Relaxed surfaces of Ta2VO6 (P42/mnm)

Miller indices refer to the conventional cell with roughly a = 4.7 Å, c = 9.1 Å. A slab's termination, or an adsorbate's site, needn't be the most stable one. Unless it was free, the lattice is the bulk crystal's, which may come from another functional.

A (112) slab (96 O, 32 Ta and 16 V atoms), relaxed in r2SCAN+U:
144
Lattice="13.2302 0 0 6.3274 11.619 0 0 0 27.2024" pbc="T T F"
O 7.451 4.427 7.323
O 17.229 10.237 7.323
O 0.819 0.489 7.672
O 10.598 6.298 7.672
O 11.298 1.19 7.827
O 9.9 3.548 7.829
O 7.847 6.999 7.827
O 6.448 9.358 7.829
Ta 8.945 5.317 7.907
Ta 18.724 11.127 7.907
Ta 9.898 1.953 8.751
Ta 6.447 7.762 8.751
O 5.006 2.973 9.172
O 14.785 8.782 9.172
V 1.71 1.015 9.286
V 6.827 4.057 9.296
V 11.489 6.824 9.286
V 16.605 9.866 9.296
O 9.174 0.086 9.424
O 7.914 2.206 9.424
O 5.722 5.896 9.424
O 4.463 8.016 9.424
O 8.613 5.117 9.764
O 18.392 10.927 9.764
O 10.772 2.469 10.304
O 7.321 8.279 10.304
O 13.348 1.719 10.418
O 11.345 5.089 10.418
O 9.896 7.529 10.418
O 7.893 10.899 10.418
Ta 7.703 0.646 10.584
O 14.092 4.442 10.644
Ta 4.252 6.456 10.584
O 10.641 10.251 10.644
Ta 12.556 3.528 10.753
Ta 9.104 9.338 10.754
Ta 4.736 2.813 10.917
Ta 14.515 8.623 10.917
O 5.855 1.119 11.085
O 3.016 1.792 11.08
O 3.784 4.607 11.085
O 15.634 6.928 11.085
O 12.794 7.601 11.08
O 13.563 10.416 11.085
O 6.416 3.811 11.437
Ta 9.684 5.752 11.362
O 16.195 9.621 11.437
Ta 19.463 11.561 11.362
O 8.574 1.163 12.141
O 5.122 6.973 12.141
O 11.398 0.376 12.23
O 9.232 4.02 12.231
V 15.266 5.139 12.223
O 7.946 6.186 12.23
O 5.781 9.829 12.231
V 11.815 10.949 12.223
V 10.365 2.227 12.343
V 6.913 8.037 12.343
O 12.19 3.311 12.545
O 8.739 9.121 12.545
O 0.987 0.586 12.824
O 10.766 6.395 12.824
Ta 2.761 1.641 13.007
Ta 7.406 4.399 12.966
Ta 12.539 7.45 13.007
Ta 17.184 10.209 12.966
O 4.355 2.587 13.216
O 14.847 3.27 13.244
O 13.424 5.666 13.244
O 14.133 8.397 13.216
O 11.395 9.079 13.244
O 9.972 11.475 13.244
O 7.281 2.705 13.956
O 5.859 5.101 13.957
O 16.351 5.783 13.987
O 17.06 8.514 13.956
O 15.638 10.911 13.957
O 12.899 11.593 13.987
Ta 8.166 0.921 14.193
Ta 13.3 3.972 14.236
Ta 4.715 6.731 14.193
Ta 9.848 9.781 14.235
O 9.94 1.975 14.379
O 6.488 7.785 14.379
O 8.516 5.058 14.658
O 18.295 10.867 14.658
V 0.562 0.334 14.861
V 10.34 6.143 14.861
O 12.76 2.185 14.972
V 5.44 3.232 14.979
O 11.473 4.35 14.973
O 9.309 7.995 14.972
V 15.219 9.042 14.979
O 8.022 10.16 14.973
O 2.353 1.398 15.06
O 12.132 7.208 15.06
Ta 11.023 2.617 15.841
O 14.289 4.559 15.764
Ta 7.572 8.427 15.841
O 10.838 10.368 15.764
O 7.912 0.77 16.121
O 5.071 1.441 16.115
O 3.692 3.764 16.116
O 4.46 6.579 16.121
O 14.85 7.251 16.115
O 13.471 9.573 16.116
Ta 15.97 5.557 16.283
Ta 12.519 11.367 16.283
Ta 8.151 4.841 16.449
Ta 17.93 10.651 16.449
Ta 3.224 1.915 16.617
O 6.614 3.928 16.558
Ta 13.003 7.724 16.617
O 16.393 9.737 16.558
O 10.809 0.841 16.784
O 9.361 3.28 16.784
O 7.357 6.651 16.784
O 5.91 9.09 16.784
O 0.154 0.091 16.9
O 9.933 5.901 16.9
O 12.092 3.253 17.441
O 8.64 9.062 17.441
O 3.013 0.356 17.777
O 1.753 2.475 17.778
O 12.791 6.165 17.777
O 11.532 8.284 17.778
V 9.212 1.543 17.911
V 13.881 4.316 17.904
V 5.76 7.352 17.911
V 10.429 10.126 17.904
O 15.703 5.397 18.028
O 12.252 11.207 18.028
Ta 1.029 0.611 18.452
Ta 10.807 6.421 18.452
Ta 11.761 3.056 19.297
Ta 8.309 8.866 19.297
O 12.859 1.374 19.378
O 10.809 4.827 19.377
O 9.408 7.183 19.378
O 7.358 10.636 19.377
O 10.108 2.075 19.521
O 6.656 7.885 19.521
O 13.259 3.947 19.874
O 9.808 9.756 19.874

A (212) slab (72 O, 24 Ta and 12 V atoms, net moment 2 μB), relaxed in r2SCAN+U with the first 42 atoms held:
108
Lattice="10.322 0 0 2.2119 10.453 0 0 0 26.9223" pbc="T T F"
O 2.257 5.667 11.322
V 2.949 9.205 11.44
O 1.429 2.29 11.559
O 4.836 10.148 11.728
O 6.59 2.84 11.802
Ta 10.792 6.453 11.753
O 7.785 0.089 11.902
Ta 8.378 3.688 12.096
O 10.079 4.67 12.295
O 9.09 7.261 12.347
V 5.898 0.936 12.408
O 4.918 5.064 12.47
O 3.929 7.655 12.521
Ta 5.631 8.637 12.721
O 4.012 1.783 12.914
O 7.418 9.485 13.014
O 9.173 2.177 13.089
Ta 3.217 5.872 13.064
O 2.257 10.035 13.258
V 0.737 3.12 13.376
O 1.429 6.659 13.495
Ta 8.58 0.369 13.689
O 2.624 4.064 13.664
O 6.59 7.209 13.739
O 7.785 4.458 13.839
Ta 8.378 8.056 14.032
O 10.079 9.039 14.231
O 6.878 1.176 14.283
V 5.898 5.305 14.344
O 4.918 9.433 14.406
O 1.717 1.57 14.458
Ta 3.419 2.553 14.657
O 4.012 6.151 14.85
O 5.206 3.4 14.95
O 9.173 6.545 15.025
Ta 3.217 10.24 15
O 10.367 3.95 15.194
V 11.059 7.489 15.313
O 9.54 0.574 15.431
Ta 8.58 4.737 15.625
O 2.624 8.432 15.6
O 4.379 1.124 15.675
O 4.319 7.68 7.441
O 8.901 4.282 7.815
O 9.888 1.644 8.058
O 1.936 6.19 8.335
Ta 2.653 7.897 8.299
O 6.421 9.322 8.336
Ta 10.329 5.16 8.414
O 11.503 9.093 8.422
V 8.079 2.569 8.581
O 7.197 6.731 8.652
O 7.271 0.573 8.925
O 1.226 3.787 8.97
Ta 5.624 7.504 9.005
O 6.328 3.393 9.117
Ta 7.803 10.115 9.256
O 2.251 1.238 9.41
Ta 0.471 1.993 9.568
V 2.957 4.826 9.577
O 4.835 5.767 9.632
O 3.612 8.243 9.807
O 9.925 6.204 9.944
O 8.855 8.803 10.019
Ta 10.709 9.833 10.113
O 10.12 0.294 10.448
O 9.154 2.888 10.384
O 3.92 3.261 10.545
V 8.068 6.958 10.533
O 4.898 0.685 10.594
Ta 5.685 4.192 10.61
O 6.217 7.963 10.855
O 7.429 5.107 11.107
O 11.377 8.263 11.055
Ta 3.071 1.566 11.154
O 7.799 8.83 15.778
Ta 6.094 2.038 16.087
O 6.845 5.485 16.244
V 5.923 9.66 16.246
O 7.864 2.978 16.272
O 2.673 3.279 16.402
O 1.733 5.978 16.358
Ta 3.461 7.001 16.69
O 1.86 0.078 16.811
O 6.976 0.528 16.957
Ta 1.042 4.336 17.012
O 5.208 7.775 17.018
O 10.407 8.317 17.092
V 8.818 1.367 17.198
O 9.538 5.014 17.413
O 10.591 2.397 17.601
O 5.309 2.777 17.642
O 4.363 5.464 17.746
Ta 8.403 9.28 17.685
Ta 6.229 6.176 17.864
O 6.801 9.995 18.066
V 3.633 3.445 18.181
O 7.758 7.428 18.19
O 2.656 7.792 18.21
Ta 1.261 1.009 18.309
O 1.939 4.392 18.609
Ta 11.215 8.508 18.746
O 12.299 10.394 18.88
O 2.695 1.855 19.068
V 8.943 6.059 19.107
O 6.979 5.233 19.213
O 9.588 9.524 19.186
O 10.648 7.035 19.648

A (214) slab (96 O, 32 Ta and 16 V atoms, net moment 2 μB), relaxed in r2SCAN+U with the first 51 atoms held:
144
Lattice="10.6844 0 0 -4.2738 12.5209 0 0 0 27.6673" pbc="T T F"
O -2.575 8.133 11.635
Ta 1.068 8.35 11.769
Ta 4.274 6.542 11.995
O 4.712 8.468 11.994
O 6.541 10.668 11.98
O 1.892 2.339 12.134
O 3.874 4.591 12.177
V 7.479 4.68 12.272
O 0.4 4.769 12.367
O 2.382 7.022 12.41
Ta 0 2.819 12.549
O 10.247 0.893 12.551
O 4.143 11.214 12.564
Ta 3.205 1.011 12.776
O 6.849 1.228 12.909
O -0.245 7.62 13.05
O 8.793 3.2 13.056
V 2.137 11.67 13.053
O 1.699 9.592 13.197
Ta 5.342 9.808 13.33
O 0.13 12.127 13.542
Ta -2.137 8.001 13.557
O -1.699 9.927 13.555
O 6.165 3.798 13.696
O 8.148 6.05 13.738
V 1.068 6.139 13.834
O 4.673 6.228 13.929
O 6.656 8.481 13.971
O 2.006 0.151 14.126
O 3.836 2.352 14.112
Ta 4.274 4.277 14.111
Ta 7.479 2.47 14.337
O 0.438 2.686 14.471
V 0 0.608 14.614
O 2.382 4.659 14.618
O 4.029 9.078 14.611
O 5.973 11.051 14.758
Ta -1.068 11.267 14.892
O 8.678 1.065 15.103
Ta 2.137 9.46 15.118
O 2.575 11.385 15.117
O -0.245 5.256 15.257
O 1.737 7.509 15.3
V 5.342 7.598 15.395
O -1.737 7.687 15.49
O 0.245 9.939 15.533
O 6.28 1.61 15.687
O 8.11 3.81 15.674
Ta 8.548 5.736 15.672
Ta 1.068 3.929 15.899
O 4.712 4.145 16.032
O 6.124 10.33 7.302
O 8.803 0.243 7.609
O 2.001 6.328 7.653
V 6.977 0.867 7.79
O 3.786 9.078 7.941
O 7.783 2.828 8.056
Ta 4.332 10.815 8.058
O 0.479 9.178 8.222
V 0.079 7.196 8.349
Ta 7.292 9.284 8.331
O 2.388 11.376 8.269
O -0.473 5.193 8.555
O 4.47 4.12 8.651
Ta 3.046 5.461 8.811
O -2.067 7.768 8.823
O 6.938 5.454 8.908
V 9.442 1.717 9.036
Ta 6.411 3.661 9.002
O -0.361 11.825 9
O 5.791 1.641 9.171
O 2.52 1.784 9.259
O 6.164 8.143 9.395
O -2.572 10.549 9.38
Ta 0.984 10.451 9.373
Ta 2.253 0.039 9.591
O 0.212 0.241 9.842
O 1.886 4.528 9.91
O 4.742 10.73 9.878
O 3.78 6.679 10.022
V 4.195 8.708 9.953
Ta 7.531 6.851 10.154
Ta -0.116 5.03 10.321
O 0.5 6.933 10.408
O 2.244 9.208 10.429
O 8.287 0.837 10.535
O -0.457 3.065 10.589
V 3.207 3.129 10.672
O 6.782 3.338 10.807
O 8.768 5.545 10.912
Ta 6.357 1.182 10.991
O -0.144 9.698 10.958
O 1.677 11.899 10.996
Ta 5.394 12.105 11.248
O 6.139 6.162 11.449
O -1.725 12.234 11.41
O 4.499 1.72 11.518
V -2.114 10.158 11.48
O -2.361 10.564 16.138
V 4.253 2.122 16.162
O 6.666 6.111 16.186
O 3.843 0.048 16.266
Ta 7.442 0.155 16.424
O 0.48 0.383 16.696
O 2.265 2.584 16.702
Ta 6.47 11.088 16.736
O 4.033 6.72 16.775
O 6.01 8.935 16.829
V -1.09 9.137 16.987
O 2.577 9.201 17.078
O 4.533 11.451 17.131
O -0.146 3.075 17.228
O 1.628 5.331 17.272
Ta 2.208 7.263 17.357
Ta 5.328 5.516 17.496
O -1.685 5.54 17.63
V 8.699 3.489 17.717
O 0.21 7.713 17.748
O 8.053 1.521 17.844
O 1.9 12.017 17.783
O 6.685 3.953 17.974
Ta -0.088 12.212 18.068
O 4.813 1.735 18.198
Ta 1.193 1.79 18.308
O -0.405 10.482 18.372
O 6.995 10.563 18.484
V 3.387 10.564 18.646
O 2.577 0.5 18.734
O 6.027 6.754 18.719
Ta 6.341 8.718 18.663
Ta -0.969 6.793 18.851
O 4.398 4.5 19.048
O -2.331 8.12 19.041
O 2.56 7.063 19.119
Ta 5.633 3.027 19.183
O -0.285 1.092 19.374
O 1.668 3.124 19.412
V 1.929 5.116 19.361
O 4.792 9.242 19.41
O 8.859 3.345 19.512
Ta 8.54 1.343 19.66
O 3.731 12.139 19.933
O 0.072 5.96 20.052
O 6.692 2.154 20.419

A (110) slab with H2O added as an adsorbate (2 H, 73 O, 24 Ta and 12 V atoms), relaxed in r2SCAN+U with the first 36 atoms held:
111
Lattice="9.1494 0 0 0 13.5148 0 0 0 24.4269" pbc="T T F"
O 4.569 0 6.287
O 4.571 6.757 6.287
O 1.495 -0.001 6.37
O 1.497 6.756 6.372
O 7.646 6.755 6.37
O 7.644 13.513 6.372
O 2.915 2.049 7.369
O 6.227 2.05 7.37
O 2.915 4.701 7.363
O 6.226 4.701 7.363
Ta 3.018 6.753 7.435
Ta 6.128 6.755 7.435
O 2.915 8.807 7.37
O 6.227 8.807 7.368
O 2.915 11.459 7.362
O 6.225 11.459 7.364
Ta 3.012 13.511 7.436
Ta 6.121 13.512 7.434
O 9.146 2.142 7.458
V 4.571 3.375 7.483
O 9.146 4.61 7.457
V 9.147 6.754 7.511
O 9.146 8.9 7.46
V 4.571 10.132 7.482
O 9.145 11.367 7.457
V 9.143 13.512 7.509
Ta 1.559 3.375 7.782
Ta 7.583 3.377 7.782
Ta 1.559 10.133 7.782
Ta 7.583 10.135 7.783
O 4.571 6.752 8.824
O 4.573 13.509 8.824
O 1.598 6.752 8.949
O 7.543 6.753 8.948
O 1.6 13.51 8.948
O 7.545 13.511 8.949
O 4.601 3.371 9.447
O 4.568 10.132 9.449
O 1.574 3.373 9.594
O 7.559 3.372 9.596
O 1.584 10.133 9.595
O 7.558 10.133 9.595
Ta 3.276 3.381 10.944
O 2.959 5.349 10.946
O 0.001 12.247 10.949
O 9.145 1.252 10.978
O 2.948 1.407 10.964
O 6.2 1.4 10.98
Ta 5.897 3.376 10.983
V 9.125 3.375 10.98
O 6.192 5.348 10.966
O 9.144 5.494 10.959
Ta 1.561 6.75 10.961
V 4.572 6.759 10.961
Ta 7.583 6.752 10.966
O 9.148 8.014 10.966
O 2.944 8.166 10.967
O 6.196 8.166 10.963
Ta 3.263 10.131 10.968
Ta 5.875 10.13 10.965
V 9.146 10.131 10.964
O 2.949 12.1 10.958
O 6.189 12.097 10.954
Ta 1.562 13.511 10.957
V 4.569 13.507 10.955
Ta 7.583 13.503 10.954
O 1.595 3.413 12.29
O 1.582 10.143 12.338
O 7.557 10.14 12.335
O 7.565 3.398 12.381
O 4.559 3.389 12.47
O 4.571 10.142 12.486
O 1.595 6.739 12.979
O 7.544 6.756 12.98
O 7.546 13.447 12.976
O 1.595 13.479 12.98
O 4.568 6.758 13.102
O 4.559 13.474 13.094
Ta 1.546 3.374 14.1
Ta 7.584 10.124 14.148
Ta 7.558 3.351 14.226
Ta 1.558 10.13 14.151
O 0.042 2.1 14.318
O 6.154 2.005 14.394
V 4.556 3.373 14.423
V 9.143 6.742 14.423
Ta 6.092 13.498 14.445
V 9.131 13.51 14.386
Ta 2.99 0 14.496
O 2.91 2.047 14.535
O 0.005 4.583 14.511
O 6.204 4.703 14.546
Ta 3.013 6.738 14.49
Ta 6.121 6.747 14.487
O 9.143 8.894 14.467
V 4.568 10.135 14.455
O 9.138 11.363 14.496
O 2.916 4.699 14.561
O 2.91 8.806 14.556
O 6.225 8.807 14.564
O 2.904 11.459 14.587
O 6.242 11.461 14.599
O 1.471 0.015 15.558
O 4.561 0.002 15.628
O 7.622 0.137 15.567
O 7.639 6.744 15.559
O 1.495 6.756 15.561
O 4.568 6.758 15.64
H 7.653 1.738 16.377
O 7.59 2.728 16.449
H 8.302 3.02 17.026

A (110) slab with H2O added as an adsorbate (2 H, 73 O, 24 Ta and 12 V atoms), relaxed in r2SCAN+U with the first 36 atoms held:
111
Lattice="9.1494 0 0 0 13.5148 0 0 0 24.4269" pbc="T T F"
O 4.569 0 6.287
O 4.571 6.757 6.287
O 1.495 -0.001 6.37
O 1.497 6.756 6.372
O 7.646 6.755 6.37
O 7.644 13.513 6.372
O 2.915 2.049 7.369
O 6.227 2.05 7.37
O 2.915 4.701 7.363
O 6.226 4.701 7.363
Ta 3.018 6.753 7.435
Ta 6.128 6.755 7.435
O 2.915 8.807 7.37
O 6.227 8.807 7.368
O 2.915 11.459 7.362
O 6.225 11.459 7.364
Ta 3.012 13.511 7.436
Ta 6.121 13.512 7.434
O 9.146 2.142 7.458
V 4.571 3.375 7.483
O 9.146 4.61 7.457
V 9.147 6.754 7.511
O 9.146 8.9 7.46
V 4.571 10.132 7.482
O 9.145 11.367 7.457
V 9.143 13.512 7.509
Ta 1.559 3.375 7.782
Ta 7.583 3.377 7.782
Ta 1.559 10.133 7.782
Ta 7.583 10.135 7.783
O 4.571 6.752 8.824
O 4.573 13.509 8.824
O 1.598 6.752 8.949
O 7.543 6.753 8.948
O 1.6 13.51 8.948
O 7.545 13.511 8.949
O 4.568 3.376 9.449
O 4.571 10.134 9.447
O 1.588 3.373 9.594
O 7.554 3.374 9.594
O 1.582 10.134 9.595
O 7.56 10.134 9.596
O 9.146 1.256 10.968
O 2.948 1.405 10.975
O 6.193 1.405 10.973
Ta 3.268 3.378 10.972
Ta 5.872 3.378 10.969
V 9.146 3.378 10.952
O 2.951 5.347 10.963
O 6.19 5.347 10.96
O 9.145 5.495 10.956
Ta 1.561 6.754 10.962
V 4.571 6.757 10.963
Ta 7.581 6.752 10.963
O 9.144 8.015 10.969
O 2.947 8.167 10.961
O 6.195 8.166 10.963
Ta 3.265 10.133 10.964
Ta 5.877 10.131 10.964
V 9.145 10.133 10.966
O 2.948 12.1 10.962
O 6.195 12.1 10.963
O 9.145 12.251 10.959
Ta 1.56 13.512 10.961
V 4.571 13.504 10.962
Ta 7.581 13.511 10.955
O 1.571 3.39 12.32
O 7.566 3.394 12.315
O 1.585 10.14 12.336
O 7.557 10.141 12.338
O 4.574 3.401 12.492
O 4.571 10.132 12.481
O 7.541 6.744 12.98
O 1.598 6.752 12.979
O 1.592 13.489 12.981
O 7.546 13.494 12.983
O 4.574 6.754 13.106
O 4.573 13.47 13.106
Ta 1.561 3.377 14.133
Ta 7.585 3.382 14.128
Ta 1.56 10.129 14.149
Ta 7.581 10.133 14.15
V 9.146 6.752 14.417
V 4.571 10.122 14.446
V 9.146 13.511 14.426
O 2.897 2.023 14.486
O 6.249 2.031 14.509
O 9.142 2.142 14.463
V 4.565 3.349 14.497
O 9.144 4.61 14.467
Ta 3.016 6.74 14.491
Ta 6.127 6.743 14.493
O 9.145 8.898 14.465
O 9.145 11.363 14.486
Ta 3.01 13.502 14.477
Ta 6.136 13.509 14.476
O 2.907 4.702 14.554
O 6.232 4.694 14.584
O 2.913 8.803 14.559
O 6.23 8.802 14.56
O 2.921 11.452 14.582
O 6.22 11.455 14.584
O 4.571 0.085 15.649
O 4.571 6.749 15.644
O 1.497 6.758 15.559
O 7.646 6.757 15.561
O 1.503 13.512 15.562
O 7.64 13.512 15.566
H 4.549 1.974 16.732
O 4.439 2.936 16.651
H 5.044 3.345 17.275

A (110) slab with H2O added as an adsorbate (2 H, 73 O, 24 Ta and 12 V atoms), relaxed in r2SCAN+U with the first 36 atoms held:
111
Lattice="9.1494 0 0 0 13.5148 0 0 0 24.4269" pbc="T T F"
O 4.569 0 6.287
O 4.571 6.757 6.287
O 1.495 -0.001 6.37
O 1.497 6.756 6.372
O 7.646 6.755 6.37
O 7.644 13.513 6.372
O 2.915 2.049 7.369
O 6.227 2.05 7.37
O 2.915 4.701 7.363
O 6.226 4.701 7.363
Ta 3.018 6.753 7.435
Ta 6.128 6.755 7.435
O 2.915 8.807 7.37
O 6.227 8.807 7.368
O 2.915 11.459 7.362
O 6.225 11.459 7.364
Ta 3.012 13.511 7.436
Ta 6.121 13.512 7.434
O 9.146 2.142 7.458
V 4.571 3.375 7.483
O 9.146 4.61 7.457
V 9.147 6.754 7.511
O 9.146 8.9 7.46
V 4.571 10.132 7.482
O 9.145 11.367 7.457
V 9.143 13.512 7.509
Ta 1.559 3.375 7.782
Ta 7.583 3.377 7.782
Ta 1.559 10.133 7.782
Ta 7.583 10.135 7.783
O 4.571 6.752 8.824
O 4.573 13.509 8.824
O 1.598 6.752 8.949
O 7.543 6.753 8.948
O 1.6 13.51 8.948
O 7.545 13.511 8.949
O 4.581 10.132 9.445
O 4.506 3.384 9.54
O 1.563 3.383 9.603
O 7.581 3.379 9.602
O 1.582 10.134 9.593
O 7.566 10.137 9.593
O 2.95 1.405 10.94
O 6.185 1.419 10.918
Ta 5.91 3.377 10.91
O 6.191 5.335 10.942
O 9.143 8.022 10.941
O 2.959 8.169 10.937
O 6.202 8.168 10.946
O 2.96 12.096 10.928
O 6.193 12.101 10.943
V 4.575 13.506 10.926
O 0.001 1.255 10.981
V 0.043 3.379 11.021
O 2.959 5.359 10.96
O 0.004 5.497 10.962
Ta 1.561 6.772 10.968
V 4.581 6.768 10.95
Ta 7.591 6.763 10.969
V 0 10.134 10.965
Ta 3.273 10.135 10.961
Ta 5.884 10.135 10.966
O 9.139 12.249 10.961
Ta 1.559 13.496 10.976
Ta 7.583 13.507 10.976
Ta 3.083 3.379 11.066
O 7.531 3.365 12.26
O 1.593 10.127 12.325
O 7.563 10.134 12.33
O 1.609 3.393 12.413
O 4.578 3.357 12.369
O 4.576 10.139 12.483
O 1.671 13.459 12.949
O 1.6 6.809 12.954
O 7.555 6.77 12.959
O 7.481 13.504 12.964
O 4.606 6.796 13.08
O 4.539 13.493 13.054
Ta 7.63 3.388 14.084
Ta 1.567 10.112 14.143
Ta 7.6 10.126 14.149
O 9.111 4.643 14.349
V 0.037 13.492 14.331
O 2.97 1.985 14.444
O 9.123 2.13 14.379
Ta 1.586 3.354 14.444
V 4.6 3.361 14.369
O 3.011 4.734 14.361
V 0.012 6.746 14.396
Ta 3.156 13.484 14.362
O 6.253 2.062 14.538
O 6.226 4.697 14.495
Ta 3.044 6.726 14.453
Ta 6.137 6.748 14.485
O 0.014 8.875 14.466
V 4.586 10.137 14.454
O 0.012 11.335 14.488
Ta 6.266 0.014 14.58
O 2.928 8.806 14.571
O 6.24 8.803 14.569
O 2.902 11.472 14.559
O 6.261 11.453 14.572
O 1.525 6.682 15.532
O 7.663 6.732 15.541
O 4.584 6.738 15.625
O 4.615 13.5 15.611
O 1.608 0.028 15.717
O 7.644 0.01 15.713
H 1.498 0.679 16.416
O 1.558 3.486 16.358
H 1.421 4.275 16.888

A (110) slab with NH3 added as an adsorbate (3 H, 1 N, 72 O, 24 Ta and 12 V atoms), relaxed in r2SCAN+U with the first 36 atoms held:
112
Lattice="9.1494 0 0 0 13.5148 0 0 0 24.4269" pbc="T T F"
O 4.569 0 6.287
O 4.571 6.757 6.287
O 1.495 -0.001 6.37
O 1.497 6.756 6.372
O 7.646 6.755 6.37
O 7.644 13.513 6.372
O 2.915 2.049 7.369
O 6.227 2.05 7.37
O 2.915 4.701 7.363
O 6.226 4.701 7.363
Ta 3.018 6.753 7.435
Ta 6.128 6.755 7.435
O 2.915 8.807 7.37
O 6.227 8.807 7.368
O 2.915 11.459 7.362
O 6.225 11.459 7.364
Ta 3.012 13.511 7.436
Ta 6.121 13.512 7.434
O 9.146 2.142 7.458
V 4.571 3.375 7.483
O 9.146 4.61 7.457
V 9.147 6.754 7.511
O 9.146 8.9 7.46
V 4.571 10.132 7.482
O 9.145 11.367 7.457
V 9.143 13.512 7.509
Ta 1.559 3.375 7.782
Ta 7.583 3.377 7.782
Ta 1.559 10.133 7.782
Ta 7.583 10.135 7.783
O 4.571 6.752 8.824
O 4.573 13.509 8.824
O 1.598 6.752 8.949
O 7.543 6.753 8.948
O 1.6 13.51 8.948
O 7.545 13.511 8.949
O 4.602 3.376 9.446
O 4.568 10.134 9.448
O 1.573 3.376 9.595
O 7.561 3.376 9.596
O 1.583 10.135 9.595
O 7.558 10.135 9.595
Ta 3.277 3.378 10.943
Ta 1.562 0 10.961
O 9.145 1.255 10.974
O 2.952 1.407 10.957
O 6.197 1.4 10.972
Ta 5.901 3.376 10.983
V 9.122 3.376 10.983
O 2.956 5.348 10.955
O 6.194 5.35 10.97
O 9.144 5.497 10.966
Ta 1.561 6.753 10.959
V 4.571 6.76 10.961
Ta 7.582 6.755 10.963
O 9.148 8.017 10.963
O 2.946 8.167 10.963
O 6.194 8.168 10.96
Ta 3.263 10.134 10.965
Ta 5.875 10.133 10.964
V 9.145 10.134 10.963
O 2.948 12.101 10.963
O 6.191 12.099 10.96
O 0 12.25 10.955
V 4.57 13.507 10.959
Ta 7.582 13.508 10.956
O 1.594 3.389 12.29
O 1.581 10.139 12.336
O 7.558 10.138 12.334
O 7.56 3.383 12.382
O 4.565 3.38 12.469
O 4.57 10.135 12.484
O 1.598 6.755 12.98
O 7.54 6.77 12.98
O 1.597 13.497 12.98
O 7.544 13.475 12.98
O 4.565 6.765 13.104
O 4.561 13.491 13.101
Ta 1.547 3.377 14.099
Ta 1.557 10.134 14.149
Ta 7.583 10.133 14.147
Ta 7.561 3.373 14.239
O 0.028 2.125 14.397
V 4.547 3.376 14.417
V 9.142 6.752 14.413
V 9.14 13.512 14.401
Ta 3.006 0.003 14.493
O 6.171 2.027 14.484
O 2.911 2.051 14.547
O 0.018 4.613 14.454
O 6.186 4.715 14.538
Ta 3.009 6.746 14.491
Ta 6.118 6.757 14.483
O 9.142 8.9 14.474
V 4.567 10.134 14.45
O 9.14 11.368 14.486
Ta 6.114 13.506 14.469
O 2.913 4.702 14.559
O 2.908 8.808 14.565
O 6.227 8.811 14.571
O 2.908 11.461 14.578
O 6.23 11.458 14.586
O 1.485 0.01 15.561
O 4.566 0 15.638
O 7.634 0.06 15.563
O 7.638 6.732 15.559
O 1.491 6.752 15.563
O 4.565 6.761 15.642
N 7.706 3.123 16.58
H 7.853 2.125 16.73
H 8.479 3.637 16.988
H 6.872 3.394 17.089

A (110) slab with NH3 added as an adsorbate (3 H, 1 N, 72 O, 24 Ta and 12 V atoms), relaxed in r2SCAN+U with the first 36 atoms held:
112
Lattice="9.1494 0 0 0 13.5148 0 0 0 24.4269" pbc="T T F"
O 4.569 0 6.287
O 4.571 6.757 6.287
O 1.495 -0.001 6.37
O 1.497 6.756 6.372
O 7.646 6.755 6.37
O 7.644 13.513 6.372
O 2.915 2.049 7.369
O 6.227 2.05 7.37
O 2.915 4.701 7.363
O 6.226 4.701 7.363
Ta 3.018 6.753 7.435
Ta 6.128 6.755 7.435
O 2.915 8.807 7.37
O 6.227 8.807 7.368
O 2.915 11.459 7.362
O 6.225 11.459 7.364
Ta 3.012 13.511 7.436
Ta 6.121 13.512 7.434
O 9.146 2.142 7.458
V 4.571 3.375 7.483
O 9.146 4.61 7.457
V 9.147 6.754 7.511
O 9.146 8.9 7.46
V 4.571 10.132 7.482
O 9.145 11.367 7.457
V 9.143 13.512 7.509
Ta 1.559 3.375 7.782
Ta 7.583 3.377 7.782
Ta 1.559 10.133 7.782
Ta 7.583 10.135 7.783
O 4.571 6.752 8.824
O 4.573 13.509 8.824
O 1.598 6.752 8.949
O 7.543 6.753 8.948
O 1.6 13.51 8.948
O 7.545 13.511 8.949
O 4.571 3.381 9.449
O 4.571 10.138 9.447
O 1.589 3.378 9.593
O 7.554 3.379 9.594
O 1.583 10.137 9.595
O 7.56 10.137 9.596
V 9.147 3.378 10.949
Ta 1.561 0 10.963
Ta 7.582 -0.001 10.957
O 9.146 1.259 10.962
O 2.95 1.407 10.964
O 6.193 1.406 10.964
Ta 3.271 3.378 10.972
Ta 5.872 3.378 10.971
O 2.95 5.349 10.971
O 6.193 5.349 10.971
O 9.145 5.497 10.963
Ta 1.561 6.756 10.961
V 4.571 6.759 10.963
Ta 7.581 6.755 10.962
O 9.145 8.017 10.964
O 2.948 8.168 10.959
O 6.194 8.168 10.959
Ta 3.265 10.136 10.964
Ta 5.878 10.135 10.963
V 9.147 10.135 10.965
O 2.948 12.102 10.967
O 6.195 12.102 10.968
O 9.146 12.253 10.965
V 4.571 13.51 10.963
O 1.575 3.378 12.314
O 7.569 3.378 12.314
O 1.585 10.134 12.334
O 7.559 10.135 12.334
O 4.571 3.377 12.495
O 4.571 10.13 12.481
O 1.598 6.764 12.982
O 7.546 6.764 12.981
O 1.597 13.51 12.982
O 7.547 13.509 12.982
O 4.572 6.769 13.106
O 4.572 13.501 13.106
Ta 1.56 3.378 14.126
Ta 7.584 3.38 14.125
Ta 1.561 10.136 14.147
Ta 7.583 10.137 14.146
V 9.147 -0.001 14.421
V 9.147 6.759 14.421
V 4.572 10.134 14.444
Ta 3.016 0.002 14.488
Ta 6.132 0.002 14.483
O 2.896 2.043 14.546
O 6.249 2.043 14.546
O 9.146 2.146 14.467
V 4.571 3.377 14.52
O 9.146 4.613 14.465
Ta 3.014 6.754 14.488
Ta 6.129 6.756 14.487
O 9.146 8.905 14.475
O 9.146 11.37 14.474
O 2.896 4.713 14.551
O 6.246 4.713 14.55
O 2.916 8.811 14.569
O 6.229 8.811 14.569
O 2.918 11.462 14.568
O 6.225 11.462 14.568
O 4.574 0.031 15.647
O 4.572 6.737 15.644
O 1.499 6.762 15.564
O 7.645 6.761 15.564
O 1.5 13.511 15.564
O 7.645 13.51 15.564
N 4.584 3.309 16.731
H 4.777 2.359 17.036
H 5.291 3.916 17.133
H 3.703 3.585 17.153
